Relaxed point defects in La3YO6 (R-3)

Each is one defect in a periodic cell, named by the atoms that it adds and removes. Nearby atoms may have rearranged, and its site needn't be the most stable one. Unless it was free, the lattice is the bulk crystal's, which may come from another functional.

C in place of one O atom (CLa18O35Y6, charge -2), loosely relaxed in r2SCAN:
60
Lattice="5.0726 -8.7861 0 -5.0726 -8.7861 0 0 0 -11.7856" pbc="T T T"
O -1.247 -13.19 -11.003
O 2.004 -11.948 -10.95
O -0.796 -9.814 -10.913
O 3.304 -8.603 -10.446
O -3.957 -7.411 -10.414
La 0.954 -8.193 -10.308
La -2.517 -5.501 -10.302
La 1.544 -3.837 -10.318
O 0.66 -1.601 -10.331
Y -0.005 -11.696 -9.827
La -0.977 -15.252 -9.364
O 1.665 -6.072 -9.416
La 3.533 -10.755 -9.303
La -2.601 -9.082 -9.276
O -1.099 -7.235 -9.294
O -0.679 -4.217 -9.312
O 0.791 -13.531 -8.769
O -1.998 -11.431 -8.712
O 1.239 -10.108 -8.706
Y 0.005 -5.855 -7.87
C -0.838 -15.715 -7.055
O 3.855 -10.493 -6.978
O -3.004 -9.119 -6.955
O 1.064 -4.464 -6.478
La 0.871 -14.1 -6.424
La -2.492 -11.415 -6.363
La 1.593 -9.683 -6.378
O 0.616 -7.486 -6.43
O -1.739 -5.64 -6.446
Y -0.014 -17.543 -5.92
La -1.541 -7.863 -5.397
La 2.528 -6.226 -5.45
La -0.974 -3.553 -5.407
O -1.084 -13.065 -5.275
O 1.759 -11.905 -5.312
O -0.622 -10.081 -5.341
O 0.808 -1.965 -4.767
O 3.062 -8.603 -4.691
O -3.787 -7.246 -4.714
Y 0.032 -11.696 -3.922
O -1.21 -7.454 -3.052
O -0.762 -4.01 -3.058
O 2.008 -6.142 -3.004
O 0.681 -13.328 -2.46
O -1.722 -11.464 -2.463
La -3.512 -6.781 -2.454
La 0.972 -2.337 -2.482
O 1.07 -10.327 -2.414
La 2.567 -8.443 -2.43
Y 0.012 -5.86 -1.945
O -0.638 -15.946 -1.452
La -1.539 -13.706 -1.49
La 2.52 -12.047 -1.463
O 4.024 -10.18 -1.468
O -3.33 -9.029 -1.464
La -0.965 -9.378 -1.443
O 0.74 -7.72 -0.822
O -1.986 -5.574 -0.834
O 1.225 -4.243 -0.848
Y -5.06 -8.79 -0.015

C in place of one O atom (CLa18O35Y6, atomic moments summing to 1.2 μB), loosely relaxed in r2SCAN:
60
Lattice="5.0726 -8.7861 0 -5.0726 -8.7861 0 0 0 -11.7856" pbc="T T T"
O -1.227 -13.262 -10.968
O 2.017 -11.958 -10.911
O -0.789 -9.832 -10.919
O 3.324 -8.545 -10.409
O -3.976 -7.387 -10.406
La 0.954 -8.195 -10.325
La -2.492 -5.507 -10.302
La 1.524 -3.824 -10.322
O 0.661 -1.595 -10.333
Y 0.01 -11.681 -9.816
La -0.973 -15.183 -9.488
O 1.708 -6.076 -9.382
La 3.546 -10.747 -9.298
La -2.591 -9.087 -9.292
O -1.079 -7.235 -9.286
O -0.657 -4.209 -9.286
O 0.755 -13.571 -8.733
O -1.998 -11.433 -8.72
O 1.246 -10.103 -8.688
Y 0.021 -5.857 -7.872
C -0.85 -15.792 -7.12
O 3.847 -10.445 -6.95
O -3.028 -9.12 -6.952
La 0.953 -14.029 -6.41
La -2.458 -11.418 -6.392
La 1.571 -9.696 -6.366
O 0.661 -7.468 -6.402
O -1.743 -5.626 -6.443
O 1.069 -4.483 -6.411
Y 0.054 -0.112 -5.817
O 1.73 -11.982 -5.38
O -0.628 -10.094 -5.364
La -1.537 -7.861 -5.405
La -0.963 -3.565 -5.383
O -1.072 -13.114 -5.308
La 2.434 -6.15 -5.324
O 3.094 -8.502 -4.76
O -3.857 -7.196 -4.791
O 0.812 -1.951 -4.764
Y 0.015 -11.708 -3.917
O -1.24 -7.446 -3.076
O -0.772 -4.008 -3.056
O 1.984 -6.121 -3.023
O 0.673 -13.328 -2.471
O -1.724 -11.477 -2.477
O 1.081 -10.327 -2.47
La -3.533 -6.775 -2.465
La 0.967 -2.353 -2.455
La 2.569 -8.453 -2.432
Y -0.017 -5.864 -1.932
La -1.537 -13.706 -1.486
O 4.008 -10.173 -1.466
La -0.969 -9.379 -1.458
O -3.336 -9.028 -1.475
O -0.658 -15.941 -1.44
La 2.505 -12.045 -1.447
O 0.753 -7.733 -0.848
O -2.004 -5.582 -0.835
O 1.228 -4.25 -0.847
Y -5.056 -8.795 -0.023

C in place of one O atom (CLa18O35Y6, charge +2, atomic moments summing to 1.2 μB), loosely relaxed in r2SCAN:
60
Lattice="5.0726 -8.7861 0 -5.0726 -8.7861 0 0 0 -11.7856" pbc="T T T"
O -0.76 -9.854 -10.956
O -1.217 -13.338 -10.871
O 2.026 -11.939 -10.88
O -3.994 -7.321 -10.628
O 3.352 -8.542 -10.356
O 0.646 -1.629 -10.396
La 0.988 -8.189 -10.306
La -2.486 -5.466 -10.292
La 1.531 -3.877 -10.244
Y 0.023 -11.69 -9.789
La -2.573 -9.083 -9.589
La -0.848 -15.27 -9.434
O -1.062 -7.232 -9.322
La 3.572 -10.741 -9.245
O 1.813 -6.134 -9.168
O -0.645 -4.215 -9.212
O 0.715 -13.563 -8.667
O -2.024 -11.329 -8.721
O 1.25 -10.09 -8.669
Y -0.011 -5.891 -7.836
C -4.215 -7.84 -7.622
O -3.373 -8.74 -7.158
O 3.789 -10.357 -6.858
La 1.014 -14.046 -6.38
La -2.518 -11.439 -6.442
La 1.463 -9.715 -6.369
O -1.747 -5.631 -6.351
O 1.025 -4.458 -6.375
O 0.6 -7.456 -6.297
Y 4.968 -8.908 -5.562
O -1.133 -13.163 -5.499
O 1.684 -11.98 -5.389
O -0.791 -10.109 -5.419
La -1.554 -7.822 -5.266
La -1.002 -3.55 -5.348
La 2.3 -6.087 -5.207
O 3.011 -8.371 -4.799
O 0.817 -1.894 -4.751
O -3.905 -7.196 -4.73
Y -0.062 -11.75 -3.941
O -1.25 -7.426 -3.031
O 1.912 -6.064 -3.003
O -0.783 -3.999 -3.041
O 1.011 -10.33 -2.567
O 0.619 -13.331 -2.491
O -1.757 -11.526 -2.489
La 2.48 -8.442 -2.421
La -3.572 -6.769 -2.375
La 0.966 -2.39 -2.399
Y -0.056 -5.834 -1.858
O -0.733 -15.964 -1.483
La 2.452 -12.022 -1.457
O 3.938 -10.159 -1.54
La -0.983 -9.399 -1.482
O -3.353 -9.064 -1.454
La -1.552 -13.712 -1.407
O 0.747 -7.739 -0.835
O -2.04 -5.53 -0.817
O 1.22 -4.269 -0.765
Y 5.008 -8.834 -0.079

C in place of one O atom (CLa18O35Y6, charge +4), loosely relaxed in r2SCAN:
60
Lattice="5.0726 -8.7861 0 -5.0726 -8.7861 0 0 0 -11.7856" pbc="T T T"
O -0.597 -9.939 -11.071
O -1.249 -13.333 -10.897
O 2.09 -11.989 -10.874
La 1.019 -8.183 -10.366
O 3.418 -8.428 -10.27
La 1.464 -3.853 -10.321
O 0.677 -1.585 -10.335
La -2.438 -5.45 -10.229
Y 0.11 -11.733 -9.828
La -2.326 -9.324 -9.679
La -1.096 -15.072 -9.387
O -1.032 -7.282 -9.386
O -0.695 -4.238 -9.259
La 3.559 -10.725 -9.222
O 1.727 -6.065 -9.209
O -4 -7.562 -9.147
O 0.72 -13.583 -8.696
O -1.956 -11.399 -8.747
O 1.249 -10.079 -8.716
C -4.254 -7.903 -7.916
Y -0.04 -5.907 -7.827
O -3.429 -8.755 -7.367
O 3.784 -10.343 -6.907
La -2.525 -11.455 -6.455
La 1.006 -13.992 -6.378
La 1.456 -9.696 -6.397
O -1.778 -5.628 -6.398
O 1 -4.455 -6.398
O 0.591 -7.452 -6.32
Y 4.967 -8.872 -5.668
O -1.148 -13.161 -5.523
O -0.806 -10.101 -5.453
O 1.673 -11.971 -5.427
La -1.01 -3.532 -5.359
La -1.561 -7.817 -5.293
La 2.275 -6.084 -5.197
O 3.028 -8.348 -4.836
O -3.915 -7.193 -4.832
O 0.804 -1.841 -4.792
Y -0.061 -11.732 -3.967
O -1.274 -7.408 -3.063
O 1.926 -6.067 -2.988
O -0.794 -3.973 -3.037
O 1.059 -10.324 -2.613
O 0.611 -13.332 -2.519
O -1.776 -11.491 -2.531
La 2.495 -8.425 -2.461
La -3.588 -6.766 -2.427
La 0.959 -2.372 -2.44
Y -0.072 -5.829 -1.875
La -0.944 -9.379 -1.552
La 2.444 -12.059 -1.461
O 3.944 -10.144 -1.481
La -1.568 -13.688 -1.436
O -0.664 -15.934 -1.335
O -3.323 -8.988 -1.249
O 0.769 -7.732 -0.88
O -2.093 -5.604 -0.768
O 1.19 -4.23 -0.805
Y 4.94 -8.902 -0.067

C in place of one O atom (CLa18O35Y6, charge -1, atomic moments summing to 0.6 μB), loosely relaxed in r2SCAN:
60
Lattice="5.0726 -8.7861 0 -5.0726 -8.7861 0 0 0 -11.7856" pbc="T T T"
O -1.232 -13.211 -10.99
O 2.019 -11.944 -10.939
O -0.792 -9.815 -10.919
O 3.322 -8.575 -10.416
O -3.957 -7.392 -10.425
La 0.955 -8.192 -10.314
La -2.489 -5.497 -10.294
La 1.539 -3.828 -10.319
O 0.661 -1.599 -10.326
Y 0.007 -11.679 -9.825
La -0.958 -15.204 -9.462
O 1.701 -6.076 -9.39
La 3.534 -10.754 -9.299
La -2.594 -9.081 -9.283
O -1.084 -7.235 -9.291
O -0.657 -4.209 -9.294
O 0.789 -13.536 -8.777
O -1.995 -11.425 -8.714
O 1.242 -10.096 -8.699
Y 0.013 -5.857 -7.867
C -0.793 -15.676 -7.057
O 3.841 -10.431 -6.969
O -3.021 -9.116 -6.948
O -1.75 -5.646 -6.451
La 0.866 -14.092 -6.43
La -2.487 -11.417 -6.374
La 1.563 -9.712 -6.37
O 0.652 -7.487 -6.431
O 1.051 -4.472 -6.434
Y 0.016 -0.029 -5.844
O 1.72 -11.969 -5.374
La -1.541 -7.859 -5.395
La 2.475 -6.191 -5.376
La -0.992 -3.566 -5.409
O -1.103 -13.088 -5.277
O -0.634 -10.091 -5.347
O 0.79 -1.955 -4.77
O 3.053 -8.57 -4.726
O -3.804 -7.249 -4.722
Y 0.019 -11.715 -3.921
O -1.212 -7.454 -3.059
O -0.767 -4.013 -3.072
O 2.002 -6.135 -3.015
O 0.676 -13.334 -2.46
O -1.724 -11.472 -2.472
La -3.51 -6.785 -2.451
La 0.971 -2.348 -2.474
O 1.075 -10.334 -2.447
La 2.567 -8.458 -2.43
Y 0 -5.863 -1.939
La -1.541 -13.704 -1.488
La 2.516 -12.047 -1.462
O 4.02 -10.18 -1.466
La -0.965 -9.382 -1.454
O -3.332 -9.035 -1.468
O -0.649 -15.946 -1.44
O 0.755 -7.728 -0.836
O -1.987 -5.574 -0.832
O 1.225 -4.248 -0.848
Y -5.053 -8.801 -0.019

C in place of one O atom (CLa18O35Y6, charge +1, atomic moments summing to 0.6 μB), loosely relaxed in r2SCAN:
60
Lattice="5.0726 -8.7861 0 -5.0726 -8.7861 0 0 0 -11.7856" pbc="T T T"
O -1.205 -13.317 -10.87
O 2.024 -11.918 -10.885
O -0.751 -9.832 -10.945
O -3.988 -7.284 -10.747
O 3.36 -8.552 -10.372
O 0.645 -1.622 -10.399
La 0.989 -8.176 -10.3
La -2.495 -5.437 -10.294
La 1.576 -3.873 -10.233
Y -0.002 -11.675 -9.785
La -2.639 -9.015 -9.485
La -0.775 -15.345 -9.36
O -1.062 -7.205 -9.333
La 3.573 -10.735 -9.239
O 1.822 -6.137 -9.155
O -0.63 -4.202 -9.211
O 0.733 -13.544 -8.671
O -2.03 -11.327 -8.709
O 1.252 -10.075 -8.666
Y -0.004 -5.889 -7.839
C -4.26 -7.884 -7.689
O -3.409 -8.807 -7.102
O 3.775 -10.396 -6.851
La 1.009 -14.079 -6.39
La -2.543 -11.393 -6.438
La 1.472 -9.718 -6.368
O -1.748 -5.639 -6.36
O 1.027 -4.453 -6.386
O 0.588 -7.462 -6.305
Y 4.971 -8.88 -5.598
O -1.134 -13.148 -5.487
O 1.675 -11.99 -5.375
O -0.786 -10.107 -5.402
La -1.009 -3.552 -5.351
La -1.572 -7.825 -5.266
La 2.322 -6.095 -5.235
O 2.99 -8.379 -4.807
O 0.815 -1.913 -4.753
O -3.891 -7.187 -4.698
Y -0.07 -11.762 -3.939
O -1.244 -7.43 -3.026
O 1.917 -6.055 -3.022
O -0.791 -4.004 -3.043
O 1.01 -10.332 -2.56
O 0.618 -13.333 -2.472
O -1.754 -11.535 -2.468
La 2.476 -8.429 -2.448
La -3.557 -6.77 -2.351
La 0.964 -2.404 -2.419
Y -0.045 -5.833 -1.868
O 3.933 -10.162 -1.559
O -0.738 -15.98 -1.523
La 2.456 -12.024 -1.456
La -0.981 -9.407 -1.454
O -3.358 -9.084 -1.489
La -1.549 -13.727 -1.377
O 0.754 -7.732 -0.836
O -2.019 -5.517 -0.816
O 1.227 -4.28 -0.757
Y 5.011 -8.839 -0.096

C in place of one O atom (CLa18O35Y6, charge +3, atomic moments summing to 0.6 μB), loosely relaxed in r2SCAN:
60
Lattice="5.0726 -8.7861 0 -5.0726 -8.7861 0 0 0 -11.7856" pbc="T T T"
O 1.988 -11.978 -10.962
O -1.252 -13.22 -10.946
O -0.807 -9.732 -10.906
O 3.115 -8.353 -10.83
O -4.126 -7.377 -10.473
O 0.532 -1.58 -10.394
La -2.551 -5.51 -10.341
La 1.513 -3.854 -10.33
La 0.76 -8.176 -9.992
Y -0.033 -11.684 -9.842
La -0.988 -15.128 -9.369
La 3.492 -10.852 -9.333
La -2.686 -9.101 -9.295
O 1.697 -6.043 -9.264
O -0.719 -4.206 -9.299
O -1.218 -7.189 -9.213
O -2.063 -11.401 -8.772
O 0.725 -13.547 -8.745
O 1.244 -10.102 -8.724
Y -0.04 -5.773 -7.802
O -0.724 -15.71 -7.065
O 3.852 -10.403 -7.061
O -3.027 -9.05 -7.005
O 0.664 -7.52 -6.521
La 0.988 -14.068 -6.41
La -2.48 -11.398 -6.414
La 1.557 -9.763 -6.386
O 1.091 -4.479 -6.38
O -1.722 -5.61 -6.349
Y -5.037 -8.793 -5.947
La 2.541 -6.208 -5.455
O -1.053 -13.124 -5.373
La -1.485 -7.905 -5.438
La -0.951 -3.509 -5.396
O 1.754 -11.97 -5.306
O -0.637 -10.132 -5.334
O 3.1 -8.553 -4.877
O -3.774 -7.218 -4.765
O 0.797 -1.869 -4.828
Y 0.005 -11.78 -3.925
O 2.136 -6.198 -3.056
O -0.696 -4.041 -3.073
O -1.033 -7.503 -2.985
La 2.526 -8.605 -2.667
La 0.989 -2.313 -2.567
La -3.256 -6.74 -2.549
O 0.676 -13.42 -2.401
O -1.706 -11.459 -2.405
O 1.039 -10.354 -2.426
Y 0.123 -5.772 -2.003
O 4.035 -10.13 -1.613
La 2.541 -12.076 -1.451
O -3.373 -8.908 -1.538
La -1.558 -13.701 -1.42
La -0.981 -9.47 -1.439
O -1.851 -5.599 -0.851
O 1.297 -4.211 -0.895
O 1.52 -7.571 -0.517
C 2.851 -7.503 -0.15
Y 0.04 -0.081 -0.077

V in place of one La atom (La17O36VY6, charge +2), loosely relaxed in r2SCAN:
60
Lattice="5.0726 -8.7861 0 -5.0726 -8.7861 0 0 0 -11.7856" pbc="T T T"
Y -4.956 -8.636 -11.742
O -1.301 -12.779 -11.26
O -0.611 -9.762 -10.891
O 2.024 -12.102 -10.769
O -3.518 -7.535 -10.552
La -2.4 -5.602 -10.412
La 1.631 -3.736 -10.374
La 1.032 -8.184 -10.326
O 0.687 -1.555 -10.299
Y -0.034 -11.679 -9.901
O 3.72 -7.923 -9.919
La 3.641 -10.845 -9.294
La -2.447 -9.09 -9.259
O -0.799 -7.207 -9.341
O -0.543 -4.228 -9.298
O 0.006 -14.131 -8.933
O 2.192 -5.944 -8.94
V -1.251 -15.341 -8.841
O 1.372 -10.065 -8.78
O -1.938 -11.412 -8.684
Y 0.003 -5.796 -7.787
O 4.073 -7.119 -7.225
O 3.841 -10.45 -6.994
O -3.104 -9.055 -6.962
O -1.821 -5.632 -6.553
La 0.893 -14.09 -6.437
La -2.538 -11.393 -6.382
La 1.536 -9.704 -6.434
O 0.622 -7.469 -6.411
O 1.01 -4.478 -6.291
Y -0.014 -0.107 -5.852
O 1.655 -12.035 -5.509
O -1.078 -13.174 -5.439
O -0.668 -10.105 -5.448
La -1.564 -7.883 -5.401
La 2.415 -6.201 -5.308
La -1.034 -3.542 -5.341
O -3.959 -7.102 -4.892
O 3.055 -8.525 -4.803
O 0.693 -1.862 -4.74
Y -0.011 -11.706 -3.967
O -1.274 -7.456 -3.088
O 1.925 -6.143 -3.081
O -0.867 -3.943 -3.025
O -1.793 -11.436 -2.603
O 0.663 -13.306 -2.529
O 1.052 -10.335 -2.5
La -3.564 -6.747 -2.509
La 2.562 -8.453 -2.441
La 0.898 -2.315 -2.405
Y -0.032 -5.847 -1.957
O -0.659 -15.927 -1.45
La -1.569 -13.666 -1.535
La -0.992 -9.381 -1.462
O -3.382 -9.018 -1.494
La 2.448 -12.037 -1.395
O 3.896 -10.103 -1.197
O -2.021 -5.584 -0.87
O 1.172 -4.257 -0.856
O 0.789 -7.714 -0.809

V in place of one La atom (La17O36VY6, atomic moments summing to 1.8 μB), loosely relaxed in r2SCAN:
60
Lattice="5.0726 -8.7861 0 -5.0726 -8.7861 0 0 0 -11.7856" pbc="T T T"
Y -0.012 -17.498 -11.733
O -1.263 -12.875 -11.232
O 2.023 -12.007 -10.871
O -0.684 -9.77 -10.874
O 0.69 -1.615 -10.356
La 1.085 -8.074 -10.257
La -2.52 -5.526 -10.303
La 1.632 -3.9 -10.314
O -4.036 -7.408 -10.184
O 3.54 -8.265 -10.076
Y -0.013 -11.713 -9.859
La 3.602 -10.771 -9.311
La -2.503 -9.147 -9.309
O -1.068 -7.229 -9.293
O 1.647 -6.015 -9.299
O -0.741 -4.208 -9.233
V -0.527 -15.602 -9.121
O 0.506 -13.873 -8.852
O -1.955 -11.435 -8.673
O 1.31 -10.114 -8.718
Y -0.024 -5.828 -7.859
O -0.705 -15.883 -7.292
O 3.858 -10.445 -6.984
O -3.06 -9.09 -6.987
La 0.933 -14.072 -6.47
La -2.519 -11.394 -6.382
La 1.544 -9.724 -6.425
O 0.638 -7.486 -6.42
O -1.793 -5.63 -6.413
O 1.048 -4.485 -6.355
Y 0.016 -0.064 -5.902
O -1.065 -13.153 -5.418
O 1.702 -11.988 -5.441
O -0.655 -10.111 -5.416
La -1.55 -7.874 -5.403
La 2.472 -6.219 -5.427
La -0.988 -3.547 -5.363
O 3.085 -8.504 -4.83
O -3.906 -7.163 -4.842
O 0.737 -1.86 -4.726
Y -0.002 -11.715 -3.958
O 1.921 -6.152 -3.161
O -1.267 -7.48 -3.072
O -0.823 -3.964 -3.033
O -1.775 -11.442 -2.569
O 0.662 -13.329 -2.519
O 1.07 -10.343 -2.503
La 2.548 -8.443 -2.488
La -3.55 -6.785 -2.491
La 0.925 -2.322 -2.393
Y -0.027 -5.868 -1.963
O -0.669 -15.955 -1.479
La -1.57 -13.687 -1.527
La 2.469 -12.064 -1.423
La -0.945 -9.397 -1.404
O -3.333 -8.992 -1.353
O 3.932 -10.126 -1.317
O 1.192 -4.283 -0.878
O 0.815 -7.716 -0.842
O -2.043 -5.623 -0.842

V in place of one La atom (La17O36VY6, charge -2, atomic moments summing to 3.1 μB), loosely relaxed in r2SCAN:
60
Lattice="5.0726 -8.7861 0 -5.0726 -8.7861 0 0 0 -11.7856" pbc="T T T"
O -1.204 -12.901 -11.188
O 2.015 -11.917 -10.974
O -0.749 -9.722 -10.884
O 3.365 -8.594 -10.385
O 0.693 -1.675 -10.448
La 1.046 -8.108 -10.275
O -4.076 -7.422 -10.293
La -2.618 -5.495 -10.271
La 1.658 -3.924 -10.297
Y 0.015 -11.659 -9.818
La 3.577 -10.798 -9.308
La -2.611 -9.115 -9.295
O 1.623 -6.069 -9.313
O -0.695 -4.239 -9.306
O -1.178 -7.208 -9.25
V -0.632 -16.281 -8.896
O -1.977 -11.428 -8.669
O 1.28 -10.032 -8.706
O 0.991 -13.314 -8.642
Y -0.042 -5.842 -7.879
O -0.779 -15.705 -6.995
O 3.832 -10.507 -6.931
O -3.004 -9.111 -6.928
La 0.933 -14.037 -6.484
La -2.5 -11.398 -6.371
La 1.554 -9.74 -6.412
O 0.648 -7.493 -6.424
O -1.757 -5.636 -6.372
O 1.062 -4.484 -6.398
Y 0.013 -0.041 -5.939
La 2.501 -6.226 -5.452
O -1.075 -13.109 -5.377
O -0.629 -10.113 -5.38
La -1.542 -7.873 -5.393
La -0.977 -3.56 -5.364
O 1.729 -11.974 -5.344
O 3.069 -8.54 -4.809
O -3.847 -7.234 -4.793
O 0.764 -1.891 -4.744
Y 0.009 -11.721 -3.932
O -1.231 -7.479 -3.068
O 1.95 -6.15 -3.138
O -0.773 -4.003 -3.041
O 0.672 -13.338 -2.504
O -1.75 -11.466 -2.533
O 1.064 -10.337 -2.476
La 2.554 -8.443 -2.493
La -3.524 -6.794 -2.496
La 0.953 -2.338 -2.425
Y -0.008 -5.875 -1.948
O -0.655 -15.958 -1.516
La -1.54 -13.701 -1.485
O 3.989 -10.148 -1.49
La 2.502 -12.059 -1.447
La -0.955 -9.401 -1.402
O -3.324 -9.011 -1.443
O 0.792 -7.727 -0.864
O 1.228 -4.305 -0.865
O -2.028 -5.607 -0.847
Y -0.019 -17.527 -0.001

V in place of one La atom (La17O36VY6, charge -4, atomic moments summing to 3.2 μB), loosely relaxed in r2SCAN:
60
Lattice="5.0726 -8.7861 0 -5.0726 -8.7861 0 0 0 -11.7856" pbc="T T T"
O -1.23 -12.865 -11.186
O 1.951 -11.973 -10.98
O -0.756 -9.713 -10.903
O 3.094 -8.933 -10.87
O -4.026 -7.341 -10.5
O 0.706 -1.67 -10.54
La 1.029 -8.128 -10.29
La 1.639 -3.878 -10.303
La -2.613 -5.449 -10.233
Y -0.001 -11.627 -9.813
O 1.586 -6.043 -9.386
La 3.625 -10.667 -9.283
O -0.689 -4.169 -9.258
La -2.707 -9.044 -9.216
O -1.191 -7.182 -9.22
V -0.194 -15.993 -8.786
O -2.007 -11.402 -8.665
O 1.277 -10.028 -8.679
O 0.865 -13.344 -8.648
Y -0.022 -5.827 -7.893
O 3.777 -10.526 -6.877
O -0.869 -15.605 -6.848
O -2.881 -9.151 -6.829
La 0.922 -14.049 -6.463
La 1.564 -9.723 -6.379
O 0.654 -7.474 -6.433
O -1.735 -5.614 -6.373
O 1.084 -4.477 -6.417
La -2.463 -11.406 -6.348
Y -5.049 -8.798 -6.077
La -1.531 -7.854 -5.392
La 2.499 -6.219 -5.412
La -0.97 -3.545 -5.382
O -1.078 -13.088 -5.275
O 1.74 -11.968 -5.302
O -0.583 -10.089 -5.307
O 3.04 -8.541 -4.775
O -3.819 -7.218 -4.783
O 0.794 -1.921 -4.793
Y 0.041 -11.705 -3.898
O -1.23 -7.446 -3.065
O 1.958 -6.13 -3.078
O -0.768 -4.014 -3.061
O 0.695 -13.316 -2.458
O -1.729 -11.457 -2.506
La -3.521 -6.778 -2.485
La 0.959 -2.323 -2.481
O 1.066 -10.325 -2.416
La 2.555 -8.435 -2.441
Y -0.012 -5.85 -1.932
O 4.042 -10.159 -1.638
O -0.655 -15.927 -1.543
La -1.537 -13.68 -1.473
O -3.335 -9.002 -1.506
La 2.529 -12.027 -1.409
La -0.976 -9.378 -1.386
O 0.729 -7.696 -0.865
O 1.225 -4.276 -0.869
O -2.005 -5.573 -0.833
Y 5.035 -8.742 -0.019

V in place of one La atom (La17O36VY6, charge -3, atomic moments summing to 2.6 μB), loosely relaxed in r2SCAN:
60
Lattice="5.0726 -8.7861 0 -5.0726 -8.7861 0 0 0 -11.7856" pbc="T T T"
O -1.202 -12.881 -11.192
O 1.993 -11.911 -10.992
O -0.737 -9.718 -10.9
O 0.711 -1.691 -10.537
O 3.366 -8.57 -10.401
La 1.042 -8.118 -10.27
O -4.09 -7.388 -10.342
La -2.632 -5.471 -10.259
La 1.653 -3.908 -10.305
Y 0.017 -11.629 -9.817
O 1.574 -6.062 -9.354
O -0.69 -4.214 -9.296
La 3.634 -10.736 -9.247
La -2.696 -9.089 -9.232
O -1.219 -7.193 -9.235
V -0.597 -16.294 -8.885
O -1.993 -11.424 -8.665
O 1.287 -10.017 -8.696
O 0.998 -13.271 -8.625
Y -0.055 -5.839 -7.892
O -0.808 -15.661 -7.039
O 3.774 -10.593 -6.863
O -2.899 -9.138 -6.854
La 0.933 -14.048 -6.483
La -2.479 -11.418 -6.352
La 1.551 -9.764 -6.395
O 0.647 -7.5 -6.439
O -1.754 -5.645 -6.37
O 1.075 -4.504 -6.408
Y 0.024 -0.063 -6.068
La 2.508 -6.246 -5.471
La -1.529 -7.88 -5.388
La -0.97 -3.583 -5.351
O -1.07 -13.128 -5.339
O 1.728 -12.011 -5.298
O -0.6 -10.123 -5.333
O 3.062 -8.542 -4.835
O -3.849 -7.228 -4.814
O 0.784 -1.929 -4.765
Y 0.015 -11.734 -3.909
O -1.232 -7.467 -3.06
O 1.938 -6.156 -3.148
O -0.767 -4.007 -3.023
O 0.67 -13.342 -2.469
O -1.751 -11.473 -2.511
O 1.062 -10.335 -2.462
La 2.554 -8.446 -2.514
La -3.532 -6.795 -2.513
La 0.952 -2.329 -2.44
Y -0.008 -5.875 -1.936
O -0.664 -15.958 -1.544
La -1.543 -13.708 -1.474
O 3.986 -10.14 -1.518
O -3.33 -9 -1.481
La 2.506 -12.054 -1.432
La -0.96 -9.395 -1.39
O 0.797 -7.727 -0.866
O 1.237 -4.308 -0.873
O -2.022 -5.604 -0.84
Y -0.022 -17.521 -0.01

V in place of one La atom (La17O36VY6, charge -1, atomic moments summing to 2.6 μB), loosely relaxed in r2SCAN:
60
Lattice="5.0726 -8.7861 0 -5.0726 -8.7861 0 0 0 -11.7856" pbc="T T T"
Y -0.025 -17.517 -11.738
O -1.244 -12.907 -11.215
O 2.028 -11.979 -10.902
O -0.712 -9.763 -10.876
O 0.701 -1.632 -10.378
La 1.084 -8.1 -10.262
O -4.027 -7.399 -10.269
La -2.543 -5.516 -10.289
La 1.643 -3.909 -10.306
O 3.467 -8.433 -10.159
Y 0 -11.724 -9.83
La 3.597 -10.775 -9.309
La -2.537 -9.129 -9.317
O -1.087 -7.228 -9.285
O 1.697 -6.045 -9.278
O -0.696 -4.224 -9.271
V -0.581 -15.608 -9.139
O 0.651 -13.709 -8.79
O -1.968 -11.428 -8.675
O 1.289 -10.115 -8.709
Y -0.017 -5.836 -7.871
O -0.79 -15.788 -7.092
O 3.853 -10.439 -6.983
O -3.06 -9.078 -6.984
La 0.904 -14.092 -6.492
La -2.521 -11.388 -6.374
La 1.542 -9.727 -6.422
O 0.635 -7.49 -6.427
O -1.776 -5.63 -6.416
O 1.048 -4.475 -6.381
Y -0.005 -0.025 -5.926
La 2.495 -6.222 -5.466
O -1.079 -13.124 -5.399
O 1.707 -11.973 -5.42
O -0.657 -10.097 -5.4
La -1.556 -7.859 -5.397
La -0.991 -3.544 -5.375
O 3.071 -8.532 -4.804
O -3.875 -7.205 -4.799
O 0.737 -1.864 -4.739
Y -0.002 -11.718 -3.957
O -1.253 -7.478 -3.064
O 1.942 -6.153 -3.146
O -0.812 -3.975 -3.047
O -1.77 -11.445 -2.554
O 0.661 -13.336 -2.512
O 1.057 -10.338 -2.49
La 2.547 -8.441 -2.487
La -3.542 -6.797 -2.477
La 0.929 -2.319 -2.416
Y -0.016 -5.865 -1.965
O -0.671 -15.954 -1.474
La -1.565 -13.69 -1.521
La 2.472 -12.057 -1.439
O 3.947 -10.143 -1.373
La -0.95 -9.398 -1.395
O -3.332 -9.007 -1.379
O -2.036 -5.606 -0.851
O 1.202 -4.283 -0.877
O 0.802 -7.714 -0.846
